Relaxed structures from a DFT study of an O vacancy near the interface of HfO2/SiO2 on Si(001)

They can include metastable forms and reference structures, such as a clean host or a free molecule. Learned potentials proposed many of the starting structures, and made any amorphous part.

A reaction's end (H5Hf33O129Si122, charge +1), relaxed in r2SCAN:
289
Lattice="10.8885 0 0 0 10.8885 0 1.0762 -0.3654 37.9438" pbc="T T T"
O 2.852 2.739 0.114
O 8.315 8.12 0.172
Si 4.035 3.859 0.275
Si 9.461 9.273 0.257
Si 1.594 1.74 0.404
Si 2.003 7.054 0.373
Si 4.098 9.394 0.404
Si 7.201 6.977 0.483
Si 7.512 1.804 0.563
Si 9.179 3.586 0.592
Si 0.239 8.152 1.536
Si 2.823 0.059 1.602
Si 5.671 2.785 1.643
Si 8.482 0.025 1.707
Si 3.03 5.468 1.711
Si 5.629 8.202 1.726
Si 0.1 2.772 1.838
Si 8.306 5.392 1.786
Si 4.265 1.386 2.967
Si 9.778 6.802 2.991
Si 1.524 9.54 2.99
Si 7.027 9.58 3.035
Si 6.922 4.112 3.147
Si 1.556 4.166 3.059
Si 4.34 6.814 3.118
Si 9.781 1.305 3.183
Si 5.622 0.034 4.375
Si 2.921 2.747 4.368
Si 8.343 2.715 4.43
Si 0.208 5.497 4.433
Si 2.906 8.198 4.377
Si 8.395 8.175 4.361
Si 0.25 -0.042 4.485
Si 5.639 5.476 4.525
Si 1.597 1.383 5.782
Si 6.972 1.374 5.773
Si 4.241 4.093 5.793
Si 9.724 4.101 5.769
Si 7.048 6.846 5.798
Si 1.56 6.856 5.775
Si 9.724 9.51 5.788
Si 4.275 9.553 5.757
Si 8.35 0.008 7.108
Si 0.202 2.738 7.128
Si 5.624 2.741 7.13
Si 2.9 5.483 7.129
Si 5.65 8.2 7.133
Si 2.939 0.028 7.154
Si 8.382 5.46 7.158
Si 11.082 8.17 7.156
Si 4.3 1.392 8.518
Si 9.702 1.373 8.475
Si 1.549 4.127 8.487
Si 6.983 4.095 8.493
Si 4.279 6.822 8.492
Si 9.73 6.821 8.532
Si 1.554 9.54 8.495
Si 7.013 9.559 8.5
Si 11.04 -0.012 9.83
Si 8.329 2.719 9.85
Si 2.939 2.795 9.834
Si 5.676 0.038 9.865
Si 5.634 5.458 9.861
Si 11.083 5.456 9.88
Si 2.932 8.193 9.857
Si 8.352 8.191 9.876
Si 1.545 1.391 11.074
Si 9.665 4.101 11.191
Si 1.562 6.834 11.22
Si 6.972 6.834 11.223
Si 4.332 9.555 11.197
Si 7.008 1.369 11.287
Si 4.299 4.118 11.272
Si 9.687 9.548 11.274
Si 2.946 0.1 12.412
Si 11.036 2.667 12.427
Si 2.942 5.527 12.604
Si 8.329 5.485 12.576
Si 5.657 8.201 12.63
Si 11.086 8.183 12.592
Si 8.305 -0.028 12.703
Si 5.657 2.739 12.659
Si 1.499 4.053 13.705
Si 1.645 9.62 13.758
Si 4.258 1.329 13.945
Si 9.764 1.339 13.931
Si 6.998 4.142 14.018
Si 9.708 6.833 13.963
Si 4.226 6.94 14.043
Si 6.972 9.495 14.166
Si 2.586 2.529 15.06
Si 10.923 5.194 15.085
Si 0.531 0.195 15.174
Si 8.716 3 15.177
Si 3.25 8.786 15.238
Si 5.825 5.783 15.288
Si 5.065 10.414 15.257
Si 8.198 7.863 15.487
O 1.54 1.401 15.628
O 9.835 4.093 15.725
O 7.023 6.771 15.806
H 0.843 5.804 16.166
O 2.982 3.361 16.409
O 8.145 2.231 16.519
O 11.166 10.266 16.584
H 5.343 -0.044 16.66
O 5.049 5.388 16.677
O 2.456 8.663 16.71
O 8.848 8.138 16.989
Si 1.247 9.374 17.549
Si 2.509 3.385 17.947
O 6.351 3.529 17.942
O 9.985 5.946 17.95
Si 7.749 2.718 17.987
O 0.96 3.935 18.096
Si 5.197 4.659 18.087
Si 9.737 7.537 18.213
O 11.18 8.267 18.251
O 2.658 1.909 18.565
O 9.035 3.592 18.593
O 3.715 4.258 18.636
Si 10.425 4.542 18.619
O 1.921 10.27 18.725
O 7.415 1.504 18.968
O 5.835 5.614 19.25
Si 2.063 0.774 19.533
O 8.983 7.699 19.672
O 0.584 1.335 19.935
H 8.175 4.221 19.933
O 6.695 10.073 19.995
O 10.628 4.821 20.199
Si 7.543 0.552 20.254
O 9.145 0.303 20.419
Si 6.287 5.225 20.74
O 7.817 4.519 20.81
O 2.942 0.599 20.877
Si 10.388 1.071 21.071
Si 9.172 7.72 21.316
Hf 6.03 8.804 21.317
O 5.307 4.133 21.433
O 6.397 6.621 21.513
O 7.1 1.234 21.645
O 3.308 5.766 21.665
O 10.271 8.773 21.759
O 10.057 2.486 21.908
Hf 9.869 4.515 21.93
O 4.189 8.234 21.912
O 1.59 7.706 22.149
O 7.83 8.509 22.115
O 2.859 3.153 22.185
Si 3.908 4.363 22.203
O 10.971 0.259 22.346
Si 3.048 7.189 22.384
O 5.411 10.291 22.576
Hf 3.168 1.02 22.791
O 11.394 4.916 23.106
Hf 0.687 9.209 23.147
O 2.596 9.96 23.287
Hf 7.601 6.702 23.378
Hf 6.601 0.854 23.532
O 4.923 1.958 23.58
O 1.589 1.807 23.719
O 8.919 4.941 23.833
O 6.526 5.013 23.802
O 3.877 4.599 23.854
Hf 10.454 1.512 24.008
O 8.443 2.002 23.998
O 3.375 7.204 24.057
O 5.9 7.624 24.07
Hf 4.45 9.208 24.128
Hf 1.891 3.813 24.196
O 11.501 7.804 24.686
Hf 10.472 6.03 24.81
O 8.797 7.456 24.803
O 10.672 10.577 24.756
O 6.239 10.161 24.896
Hf 7.52 3.604 25.018
Hf 5.076 5.914 24.99
O 3.733 0.339 25.054
O 11.013 3.124 25.233
O 6.615 1.689 25.531
O 1.429 5.468 25.49
Hf 4.574 2.184 25.724
O 2.745 3.004 25.885
O 5.618 4.005 25.909
Hf 2.209 7.318 26.032
O 3.746 8.783 26.037
O 6.752 6.255 26.31
O 3.809 6.024 26.513
O 8.625 9.77 26.531
O 9.807 5.975 26.643
Hf 6.831 -0.258 26.77
O 1.477 0.785 26.84
Hf 8.324 7.594 26.818
Hf 10.543 10.418 26.817
O 8.033 3.76 26.893
O 1.308 9.12 26.878
Hf 3.034 10.474 26.919
O 9.947 1.463 26.997
Hf 0.959 2.723 27.175
O 4.729 0.874 27.34
O 6.528 8.797 27.557
Hf 6.545 4.915 27.901
O 9.999 7.942 28.028
O 2.001 6.913 28.082
O 7.294 1.134 28.179
O 10.412 3.911 28.208
O 2.275 3.781 28.311
Hf 8.903 2.483 28.383
O 4.941 3.661 28.431
Hf 3.416 5.462 28.507
O 8.04 6.187 28.559
Hf 9.97 5.843 28.796
O 5.261 6.378 28.85
O 2.788 9.737 28.877
O 10.639 10.336 28.879
Hf 0.864 8.508 28.992
Hf 5.626 1.879 29.209
O 0.939 1.868 29.329
O 7.335 3.475 29.393
Hf 5.789 8.323 29.4
O 5.443 10.487 29.649
O 3.752 1.511 29.877
O 11.107 6.926 30.112
Hf 2.37 2.964 30.208
O 9.302 1.882 30.27
O 2.928 5.097 30.378
O 7.405 8.204 30.37
Hf 3.643 10.372 30.528
Hf 10.922 0.488 30.599
O 9.56 4.678 30.732
O 4.424 8.475 30.882
O 0.923 9.36 30.89
O 5.868 2.512 31.226
Hf 7.948 3.247 31.406
O 1.964 0.864 31.588
O 1.066 3.685 31.65
Si 7.731 8.395 31.944
Si 10.593 4.507 31.961
O 3.514 3.371 32.067
O 7.081 4.928 32.063
O 9.192 7.826 32.192
Hf 11.184 7.869 32.162
O 9.896 0.099 32.276
O 2.414 7.208 32.252
O 7.485 9.944 32.311
Si 4.848 2.595 32.508
Hf 2.536 5.181 32.473
O 7.814 1.698 32.611
O 11.255 5.813 32.625
O 6.513 7.584 32.75
O 3.213 9.835 32.684
O 4.279 1.1 32.847
Si 8.421 0.243 32.926
O 4.732 5.941 32.936
Si 2.758 0.475 32.986
O 9.754 3.596 33.047
Hf 4.067 7.951 32.97
Si 6.384 5.932 33.09
O 5.453 3.308 33.838
O 11.197 8.732 33.932
O 1.93 0.781 34.297
O 2.448 5.201 34.424
O 8.268 0.068 34.544
O 7.192 5.828 34.498
Si 9.981 3.439 34.721
O 3.419 7.615 34.811
O 11.508 2.883 35.041
O 8.78 2.514 35.234
O 9.257 7.469 35.225
O 3.489 2.537 35.3
O 9.643 4.918 35.262
Si 1.956 1.958 35.431
Si 5.116 2.795 35.373
Si 2.441 6.454 35.449
Si 10.75 8.144 35.366
O 6.197 1.564 35.51
Si 8.488 6.061 35.469
Si 7.811 1.243 35.559
O 11.82 6.982 35.711
O 5.439 3.807 36.608
O 10.806 9.227 36.6
O 1.86 1.272 36.892
O 2.862 5.89 36.909
O 7.865 5.993 36.964
O 8.161 0.789 37.055
H 5.82 9.6 37.134
H 10.732 3.636 37.199
O 4.09 7.894 37.868

A reaction's end (H5Hf33O129Si122, charge +1), relaxed in r2SCAN:
289
Lattice="10.8885 0 0 0 10.8885 0 1.0762 -0.3654 37.9438" pbc="T T T"
O 2.858 2.739 0.106
O 8.324 8.119 0.167
Si 4.038 3.863 0.27
Si 9.465 9.277 0.256
Si 1.598 1.743 0.401
Si 2.01 7.059 0.372
Si 4.106 9.396 0.4
Si 7.207 6.979 0.483
Si 7.518 1.809 0.561
Si 9.187 3.589 0.588
Si 0.247 8.158 1.534
Si 2.832 0.062 1.598
Si 5.678 2.791 1.639
Si 8.489 0.029 1.704
Si 3.037 5.472 1.708
Si 5.638 8.206 1.726
Si 0.109 2.777 1.836
Si 8.316 5.395 1.783
Si 4.275 1.389 2.963
Si 9.789 6.806 2.988
Si 1.536 9.544 2.987
Si 7.038 9.583 3.034
Si 6.932 4.115 3.145
Si 1.567 4.169 3.059
Si 4.351 6.815 3.116
Si 9.792 1.308 3.18
Si 5.634 0.039 4.372
Si 8.355 2.718 4.428
Si 2.934 2.751 4.366
Si 0.221 5.503 4.431
Si 2.919 8.202 4.374
Si 8.408 8.179 4.359
Si 0.263 -0.038 4.483
Si 5.653 5.479 4.523
Si 1.612 1.386 5.781
Si 6.986 1.376 5.772
Si 4.257 4.095 5.793
Si 9.738 4.105 5.766
Si 7.063 6.85 5.796
Si 1.574 6.86 5.773
Si 9.739 9.512 5.786
Si 4.29 9.556 5.754
Si 8.367 0.011 7.106
Si 0.219 2.743 7.125
Si 5.642 2.744 7.13
Si 2.916 5.487 7.127
Si 5.667 8.205 7.13
Si 2.957 0.032 7.152
Si 8.399 5.464 7.156
Si 0.211 8.175 7.155
Si 4.319 1.394 8.519
Si 9.721 1.376 8.471
Si 1.568 4.13 8.486
Si 7.003 4.098 8.492
Si 4.298 6.826 8.489
Si 9.75 6.823 8.531
Si 1.573 9.545 8.495
Si 7.031 9.562 8.498
Si 11.062 -0.002 9.829
Si 8.35 2.723 9.848
Si 2.96 2.799 9.834
Si 5.698 0.04 9.866
Si 5.652 5.46 9.858
Si 11.105 5.459 9.88
Si 2.954 8.199 9.855
Si 8.373 8.194 9.872
Si 1.567 1.399 11.079
Si 9.691 4.098 11.191
Si 1.59 6.837 11.217
Si 6.994 6.833 11.217
Si 4.354 9.558 11.201
Si 7.028 1.376 11.287
Si 4.322 4.118 11.273
Si 9.709 9.556 11.265
Si 2.974 0.113 12.415
Si 11.065 2.675 12.441
Si 2.969 5.527 12.605
Si 8.349 5.478 12.567
Si 5.681 8.195 12.626
Si 11.113 8.193 12.576
Si 8.332 -0.017 12.698
Si 5.679 2.743 12.666
Si 1.529 4.064 13.723
Si 1.673 9.624 13.749
Si 9.788 1.344 13.939
Si 9.734 6.834 13.929
Si 4.278 1.342 13.962
Si 7.027 4.138 14.024
Si 4.263 6.924 14.048
Si 6.992 9.504 14.147
Si 2.611 2.548 15.097
Si 10.94 5.212 15.085
Si 0.564 0.202 15.169
Si 8.742 3 15.197
Si 3.28 8.771 15.214
Si 5.866 5.774 15.311
Si 5.087 10.411 15.252
Si 8.228 7.87 15.434
O 1.566 1.408 15.637
O 9.853 4.113 15.711
O 7.06 6.785 15.793
H 0.832 5.835 16.18
O 8.188 2.245 16.544
O 2.99 3.374 16.454
O 11.211 10.264 16.577
H 5.37 -0.065 16.659
O 5.136 5.374 16.721
O 2.476 8.615 16.678
O 8.918 8.155 16.918
Si 1.301 9.366 17.523
Si 7.868 2.746 18.037
Si 2.557 3.431 18.005
O 6.446 3.516 17.992
O 9.997 5.976 18.029
Si 5.304 4.651 18.138
O 1.044 4.047 18.194
Si 9.771 7.573 18.163
O 11.213 8.297 18.262
O 2.632 1.949 18.63
O 9.198 3.538 18.578
O 3.814 4.245 18.672
Si 10.467 4.575 18.708
O 2.04 10.256 18.664
O 7.542 1.497 18.989
O 5.953 5.603 19.292
Si 2.067 0.741 19.515
O 8.936 7.852 19.581
O 11.414 1.145 19.874
O 6.581 10.103 19.961
Si 7.517 0.524 20.25
O 10.638 4.862 20.295
O 9.088 0.103 20.479
Si 6.363 5.248 20.811
O 2.914 0.569 20.883
Si 10.363 0.907 21.041
O 7.836 4.691 21.18
Si 9.078 8.095 21.16
Hf 5.899 8.851 21.294
O 5.3 4.178 21.444
O 6.318 6.727 21.506
O 7.09 1.206 21.646
O 3.258 5.759 21.679
O 10.329 8.817 21.704
O 10.009 2.332 21.828
H 9.134 6.689 21.84
Hf 9.7 4.296 21.866
O 4.088 8.252 21.887
O 7.783 8.628 22.036
O 2.866 3.137 22.175
Si 3.898 4.365 22.2
O 1.519 7.65 22.226
O 10.99 0.206 22.358
Si 2.998 7.173 22.402
O 5.326 10.32 22.582
Hf 3.159 1.018 22.782
O 11.265 4.795 23.118
Hf 0.686 9.204 23.194
Hf 7.518 6.669 23.311
O 2.564 9.946 23.317
Hf 6.577 0.863 23.534
O 4.903 1.966 23.584
O 1.565 1.795 23.692
O 6.467 5.032 23.82
O 8.863 4.971 23.813
O 3.84 4.601 23.857
Hf 10.441 1.496 23.988
O 8.432 2.048 23.973
O 3.359 7.21 24.071
O 5.88 7.624 24.058
Hf 1.843 3.811 24.162
Hf 4.417 9.217 24.162
O 8.744 7.453 24.719
O 11.45 7.809 24.724
Hf 10.438 6.013 24.763
O 10.645 10.577 24.764
O 6.231 10.162 24.88
Hf 7.498 3.624 25.015
Hf 5.029 5.922 25.002
O 3.727 0.321 25.058
O 10.995 3.07 25.245
O 6.605 1.696 25.518
O 1.396 5.464 25.452
Hf 4.546 2.195 25.72
O 2.714 2.988 25.87
O 5.59 4.007 25.918
Hf 2.166 7.305 26.047
O 3.723 8.769 26.057
O 6.715 6.263 26.308
O 3.763 6.012 26.523
O 8.603 9.766 26.506
O 9.757 5.971 26.595
Hf 6.817 -0.25 26.764
O 1.458 0.768 26.847
Hf 8.304 7.589 26.762
Hf 10.519 10.403 26.83
O 8.009 3.762 26.89
O 1.296 9.118 26.888
Hf 3.02 10.471 26.935
O 9.927 1.445 27.025
Hf 0.944 2.707 27.169
O 4.713 0.885 27.337
O 6.508 8.806 27.545
Hf 6.524 4.92 27.903
O 9.989 7.941 27.982
O 1.954 6.89 28.085
O 7.277 1.138 28.174
O 10.397 3.918 28.189
O 2.262 3.768 28.309
Hf 8.888 2.491 28.386
O 4.919 3.671 28.442
Hf 3.396 5.45 28.516
O 8.024 6.197 28.538
Hf 9.95 5.851 28.766
O 5.239 6.381 28.846
O 2.77 9.729 28.886
O 10.61 10.323 28.888
Hf 0.84 8.506 28.996
Hf 5.609 1.882 29.206
O 0.916 1.862 29.331
O 7.315 3.48 29.391
Hf 5.781 8.326 29.393
O 5.429 10.488 29.642
O 3.735 1.507 29.874
O 11.059 6.935 30.104
Hf 2.349 2.955 30.209
O 9.281 1.88 30.269
O 2.897 5.092 30.381
O 7.393 8.203 30.369
Hf 3.635 10.369 30.532
Hf 10.902 0.484 30.604
O 9.544 4.673 30.718
O 4.418 8.474 30.879
O 0.903 9.356 30.894
O 5.85 2.512 31.222
Hf 7.931 3.248 31.407
O 1.946 0.861 31.588
O 1.046 3.676 31.652
Si 10.574 4.504 31.95
Si 7.713 8.396 31.945
O 3.497 3.369 32.066
O 7.067 4.93 32.062
O 2.398 7.203 32.246
O 9.173 7.829 32.201
Hf 11.164 7.866 32.164
O 9.876 0.1 32.279
O 7.465 9.945 32.309
Si 4.832 2.592 32.506
Hf 2.515 5.176 32.477
O 7.794 1.698 32.611
O 11.238 5.809 32.614
O 6.494 7.584 32.749
O 3.199 9.831 32.681
O 4.264 1.096 32.839
Si 8.399 0.244 32.927
O 4.718 5.936 32.938
Si 2.743 0.471 32.985
O 9.733 3.597 33.04
Hf 4.052 7.945 32.966
Si 6.37 5.931 33.092
O 5.442 3.305 33.834
O 11.188 8.73 33.931
O 1.921 0.778 34.299
O 2.43 5.202 34.426
O 8.25 0.067 34.544
O 7.181 5.831 34.498
Si 9.968 3.439 34.714
O 3.405 7.616 34.807
O 11.496 2.881 35.032
O 8.768 2.514 35.228
O 9.248 7.471 35.224
O 3.478 2.541 35.294
O 9.633 4.919 35.254
Si 1.946 1.96 35.429
Si 5.106 2.797 35.372
Si 10.741 8.147 35.368
O 6.186 1.565 35.512
Si 8.48 6.062 35.468
Si 2.43 6.457 35.451
Si 7.799 1.244 35.56
O 11.809 6.983 35.715
O 5.434 3.813 36.601
O 10.802 9.233 36.597
O 1.856 1.278 36.892
O 2.859 5.895 36.908
O 7.864 5.994 36.965
O 8.158 0.793 37.054
H 5.829 9.601 37.13
H 10.739 3.638 37.194
O 4.1 7.895 37.862

A reaction's end (H5Hf33O129Si122, charge +1), relaxed in r2SCAN:
289
Lattice="10.8885 0 0 0 10.8885 0 1.0762 -0.3654 37.9438" pbc="T T T"
O 2.854 2.724 0.107
O 8.317 8.106 0.169
Si 4.032 3.848 0.276
Si 9.46 9.262 0.26
Si 1.591 1.73 0.399
Si 2.001 7.042 0.369
Si 4.098 9.38 0.406
Si 7.2 6.966 0.484
Si 7.509 1.794 0.56
Si 9.177 3.573 0.592
Si 0.238 8.138 1.537
Si 2.82 0.045 1.6
Si 5.669 2.771 1.643
Si 8.476 0.012 1.706
Si 3.024 5.454 1.71
Si 5.628 8.187 1.73
Si 0.099 2.757 1.837
Si 8.303 5.378 1.786
Si 4.263 1.369 2.968
Si 9.778 6.785 2.992
Si 1.525 9.524 2.991
Si 7.027 9.563 3.039
Si 1.555 4.149 3.062
Si 6.921 4.095 3.15
Si 4.338 6.795 3.119
Si 9.78 1.288 3.183
Si 5.62 0.016 4.377
Si 2.92 2.728 4.37
Si 8.343 2.696 4.433
Si 0.207 5.479 4.434
Si 2.906 8.179 4.38
Si 8.395 8.156 4.363
Si 5.637 5.457 4.528
Si 0.248 10.828 4.487
Si 1.597 1.362 5.785
Si 6.973 1.352 5.777
Si 4.242 4.071 5.798
Si 9.725 4.08 5.772
Si 1.56 6.835 5.779
Si 7.049 6.826 5.801
Si 4.276 9.532 5.761
Si 9.725 9.488 5.791
Si 8.35 -0.016 7.113
Si 0.203 2.716 7.132
Si 5.626 2.718 7.136
Si 2.899 5.459 7.134
Si 5.651 8.178 7.137
Si 2.94 0.006 7.158
Si 8.382 5.438 7.161
Si 11.082 8.147 7.161
Si 9.705 1.347 8.477
Si 4.303 1.368 8.525
Si 1.551 4.102 8.496
Si 6.988 4.07 8.498
Si 4.282 6.796 8.494
Si 9.732 6.795 8.539
Si 1.557 9.516 8.499
Si 7.014 9.534 8.508
Si 11.043 -0.036 9.834
Si 2.942 2.768 9.845
Si 5.678 0.012 9.874
Si 8.333 2.692 9.855
Si 5.635 5.43 9.865
Si 11.083 5.429 9.89
Si 2.935 8.166 9.859
Si 8.353 8.163 9.884
Si 1.548 1.362 11.085
Si 9.67 4.066 11.203
Si 1.57 6.807 11.225
Si 6.973 6.799 11.232
Si 4.332 9.525 11.204
Si 7.012 1.346 11.296
Si 4.306 4.089 11.282
Si 9.691 9.523 11.276
Si 2.946 0.068 12.424
Si 11.046 2.636 12.445
Si 8.322 5.438 12.584
Si 2.948 5.497 12.612
Si 5.657 8.169 12.634
Si 11.095 8.16 12.59
Si 8.313 -0.052 12.707
Si 5.662 2.711 12.675
Si 1.517 4.02 13.723
Si 1.646 9.591 13.777
Si 9.769 1.308 13.948
Si 9.718 6.794 13.937
Si 4.261 1.294 13.955
Si 6.998 4.102 14.052
Si 4.229 6.909 14.054
Si 6.974 9.47 14.159
Si 2.604 2.5 15.09
Si 10.93 5.168 15.082
Si 0.538 0.171 15.197
Si 8.726 2.959 15.211
Si 5.826 5.76 15.313
Si 3.251 8.751 15.254
Si 5.07 10.378 15.266
Si 8.213 7.83 15.443
O 1.549 1.376 15.652
O 9.846 4.069 15.714
O 7.039 6.75 15.79
H 0.848 5.791 16.158
O 3.031 3.317 16.439
O 8.198 2.191 16.564
O 11.179 10.244 16.613
H 5.355 -0.079 16.667
O 5.062 5.422 16.723
O 2.452 8.623 16.73
O 8.901 8.097 16.93
Si 1.253 9.343 17.572
O 6.507 3.631 17.889
Si 7.856 2.754 18.033
Si 2.594 3.366 17.988
O 10.033 5.899 17.951
Si 5.3 4.68 18.121
O 1.072 3.964 18.163
Si 9.743 7.481 18.169
O 11.172 8.251 18.299
O 2.687 1.879 18.608
O 9.227 3.472 18.589
O 3.838 4.192 18.667
Si 10.499 4.515 18.665
O 1.941 10.226 18.757
O 7.366 1.579 19.012
O 5.922 5.626 19.292
Si 2.088 0.738 19.557
O 8.912 7.642 19.593
O 0.607 1.266 19.983
O 6.634 10.103 19.979
Si 7.522 0.564 20.235
O 10.694 4.865 20.238
O 9.125 0.265 20.315
Si 6.377 5.269 20.796
O 2.958 0.563 20.913
Si 10.336 1.019 21.039
O 7.835 4.651 21.124
H 11.228 8.191 21.06
Si 9.092 7.688 21.222
O 5.301 4.223 21.447
O 10.436 8.67 21.403
Hf 6.034 8.873 21.357
O 6.379 6.747 21.498
O 7.156 1.18 21.679
O 3.253 5.812 21.66
Hf 9.713 4.446 21.83
O 10.031 2.422 21.884
O 4.169 8.303 21.902
O 1.589 7.794 22.125
O 7.937 8.623 22.054
O 2.886 3.177 22.181
Si 3.904 4.422 22.196
O 10.782 0.151 22.346
Si 3.047 7.242 22.37
O 5.343 10.369 22.598
Hf 3.196 1.07 22.797
O 11.296 4.877 23.105
Hf 0.691 9.297 23.215
Hf 7.597 6.675 23.315
O 2.525 9.992 23.343
Hf 6.589 0.892 23.557
O 1.532 1.809 23.611
O 4.933 2.028 23.596
O 3.837 4.665 23.846
O 6.482 5.051 23.806
O 8.879 4.958 23.859
Hf 10.416 1.542 23.983
O 8.42 2.052 24.004
O 3.353 7.262 24.04
O 5.901 7.668 24.027
Hf 1.842 3.841 24.134
Hf 4.454 9.238 24.146
Hf 10.449 6.047 24.749
O 8.772 7.483 24.744
O 11.48 7.847 24.655
O 10.687 10.608 24.763
O 6.247 10.182 24.893
O 3.74 0.368 25.033
Hf 7.502 3.654 25.012
Hf 5.06 5.963 24.978
O 11.006 3.104 25.221
O 1.409 5.5 25.441
O 6.604 1.717 25.551
Hf 4.561 2.232 25.734
O 2.713 3.01 25.831
O 5.596 4.048 25.909
Hf 2.184 7.333 26.026
O 3.739 8.802 26.038
O 6.734 6.29 26.298
O 3.782 6.054 26.498
O 8.618 9.799 26.507
O 9.796 6.01 26.601
Hf 6.827 -0.226 26.774
O 1.472 0.798 26.84
Hf 8.319 7.616 26.773
Hf 10.531 10.436 26.831
O 8.019 3.79 26.889
O 1.3 9.137 26.866
Hf 3.031 10.496 26.918
O 9.938 1.479 27.007
Hf 0.953 2.736 27.151
O 4.715 0.896 27.336
O 6.526 8.824 27.547
Hf 6.536 4.942 27.892
O 9.995 7.974 27.996
O 1.97 6.918 28.067
O 7.293 1.157 28.186
O 10.412 3.941 28.182
O 2.282 3.786 28.283
Hf 8.9 2.518 28.382
O 4.934 3.677 28.418
Hf 3.403 5.477 28.492
O 8.037 6.216 28.533
Hf 9.965 5.873 28.762
O 5.246 6.397 28.834
O 2.781 9.752 28.867
O 10.631 10.354 28.881
Hf 0.854 8.527 28.987
Hf 5.621 1.902 29.208
O 0.928 1.89 29.321
O 7.326 3.503 29.389
Hf 5.785 8.342 29.389
O 5.437 10.503 29.638
O 3.746 1.528 29.871
O 11.084 6.952 30.097
Hf 2.363 2.981 30.192
O 9.298 1.906 30.264
O 2.907 5.115 30.357
O 7.395 8.21 30.365
Hf 3.639 10.386 30.521
Hf 10.917 0.511 30.599
O 9.555 4.694 30.715
O 4.419 8.491 30.871
O 0.919 9.377 30.885
O 5.862 2.531 31.22
Hf 7.944 3.269 31.403
O 1.956 0.881 31.581
O 1.06 3.7 31.639
Si 10.586 4.523 31.945
Si 7.721 8.411 31.939
O 3.511 3.393 32.05
O 7.076 4.949 32.058
O 2.407 7.225 32.241
O 9.183 7.847 32.189
Hf 11.175 7.887 32.158
O 9.887 0.115 32.269
O 7.475 9.962 32.294
Si 4.84 2.615 32.502
Hf 2.527 5.198 32.462
O 7.807 1.715 32.602
O 11.248 5.83 32.608
O 6.505 7.603 32.749
O 3.21 9.851 32.674
O 4.27 1.12 32.836
Si 8.41 0.259 32.916
O 4.725 5.957 32.925
Si 2.752 0.491 32.978
O 9.748 3.612 33.034
Hf 4.06 7.966 32.965
Si 6.377 5.949 33.087
O 5.443 3.324 33.835
O 11.189 8.74 33.931
O 1.924 0.79 34.29
O 2.441 5.21 34.41
O 8.258 0.077 34.532
O 7.182 5.841 34.495
Si 9.975 3.448 34.71
O 3.41 7.622 34.803
O 11.502 2.891 35.032
O 8.775 2.52 35.22
O 9.249 7.475 35.222
O 3.482 2.546 35.294
O 9.636 4.925 35.251
Si 1.95 1.966 35.427
Si 5.109 2.803 35.37
Si 2.435 6.459 35.442
Si 10.743 8.149 35.365
O 6.192 1.572 35.498
Si 8.481 6.067 35.467
Si 7.805 1.251 35.551
O 11.814 6.984 35.702
O 5.434 3.807 36.609
O 10.802 9.225 36.603
O 1.855 1.275 36.885
O 2.857 5.888 36.898
O 8.157 0.794 37.045
O 7.861 5.989 36.961
H 5.822 9.586 37.137
H 10.726 3.621 37.197
O 4.092 7.879 37.866
